Relaxed structures: P4/mmm TiAl(001) on Pnnm RuAs2(101)

5 cells of TiAl(001) on 1 of RuAs2(101), with [2-10] along [010]; the film is strained by −1.2% and −1.3% in the plane and +1.5% along its normal. The learned potential PET-MAD placed the film on the substrate, for up to three pairs of terminations. DFT then relaxed up to 6 Å on each side of the interface, with the rest of the substrate held and the rest of the film rigid, and the same atoms of each slab alone.

The interface (15 Al, 36 As, 18 Ru and 15 Ti atoms), relaxed in r2SCAN+rVV10:
84
Lattice="6.1928 0 0 0 6.1973 0 0 0 48" pbc="T T F"
As 0.852 1.484 7.169
As 2.245 4.581 7.161
Ru 3.028 2.346 7.639
Ru 0.07 5.446 7.636
As 3.943 0.094 7.748
As 5.352 3.191 7.749
As 0.831 0.02 9.73
As 2.267 3.124 9.731
Ru 3.109 0.825 10.155
Ru 6.182 3.924 10.158
As 5.352 1.666 10.56
As 3.94 4.767 10.561
As 2.269 1.658 12.307
As 0.827 4.756 12.307
Ru 0 2.468 12.754
Ru 3.096 5.566 12.754
As 5.366 0.179 13.2
As 3.923 3.278 13.2
As 2.269 0.213 14.927
As 0.827 3.312 14.927
Ru 0 1.024 15.374
Ru 3.096 4.122 15.374
As 3.923 1.834 15.82
As 5.366 4.932 15.82
As 0.827 1.868 17.547
As 2.269 4.966 17.547
Ru 3.096 2.678 17.994
Ru 0 5.777 17.994
As 3.923 0.39 18.44
As 5.366 3.488 18.44
As 0.827 0.424 20.167
As 2.269 3.522 20.167
Ru 3.096 1.234 20.614
Ru 0 4.333 20.614
As 5.366 2.044 21.06
As 3.923 5.143 21.06
As 2.269 2.078 22.787
As 0.827 5.177 22.787
Ru 0 2.888 23.234
Ru 3.096 5.987 23.234
As 5.366 0.6 23.68
As 3.923 3.699 23.68
As 2.269 0.639 25.394
As 0.821 3.741 25.389
Ru 3.087 4.551 25.846
Ru 6.191 1.477 25.852
As 5.367 5.369 26.241
As 3.911 2.271 26.276
As 0.868 2.188 28.114
As 2.237 5.265 28.07
Ru 0.053 6.151 28.395
Ru 3.079 3.038 28.48
As 3.952 0.731 28.911
As 5.285 3.941 28.906
Ti 1.941 1.123 30.617
Ti 0.885 3.626 30.648
Ti 3.263 4.865 30.727
Ti 4.5 2.402 30.844
Ti 5.669 6.027 30.823
Al 0.177 1.762 32.734
Al 2.616 2.981 32.749
Al 1.404 5.465 32.742
Al 3.831 0.509 32.773
Al 5.114 4.222 32.788
Ti 1.998 1.131 34.817
Ti 4.487 2.366 34.787
Ti 0.778 3.605 34.817
Ti 3.24 4.851 34.82
Ti 5.734 6.085 34.8
Al 3.866 0.509 36.844
Al 0.15 1.748 36.844
Al 2.627 2.988 36.844
Al 5.104 4.227 36.844
Al 1.389 5.466 36.844
Ti 2.008 1.127 38.914
Ti 4.485 2.367 38.914
Ti 0.77 3.606 38.914
Ti 3.247 4.846 38.914
Ti 5.724 6.085 38.914
Al 3.864 0.508 40.871
Al 0.149 1.747 40.871
Al 2.626 2.987 40.871
Al 5.103 4.226 40.871
Al 1.387 5.465 40.871

The strained slab of P4/mmm TiAl(001) alone (15 Al and 15 Ti atoms), relaxed in r2SCAN+rVV10:
30
Lattice="6.1928 0 0 0 6.1973 0 0 0 24" pbc="T T F"
Ti 2.003 1.148 6.933
Ti 4.48 2.388 6.933
Ti 0.764 3.627 6.933
Ti 3.241 4.867 6.933
Ti 5.718 6.106 6.933
Al 3.861 0.528 8.902
Al 0.145 1.768 8.902
Al 2.622 3.007 8.902
Al 5.099 4.247 8.902
Al 1.383 5.486 8.902
Ti 2.003 1.149 10.977
Ti 4.48 2.388 10.977
Ti 0.764 3.628 10.977
Ti 3.241 4.867 10.977
Ti 5.719 6.106 10.977
Al 3.861 0.529 13.005
Al 0.145 1.769 13.005
Al 2.623 3.008 13.005
Al 5.1 4.248 13.005
Al 1.384 5.487 13.005
Ti 2.004 1.148 15.076
Ti 4.481 2.387 15.076
Ti 0.765 3.627 15.076
Ti 3.242 4.866 15.076
Ti 5.719 6.106 15.076
Al 3.86 0.528 17.033
Al 0.144 1.768 17.033
Al 2.621 3.007 17.033
Al 5.098 4.247 17.033
Al 1.383 5.486 17.033
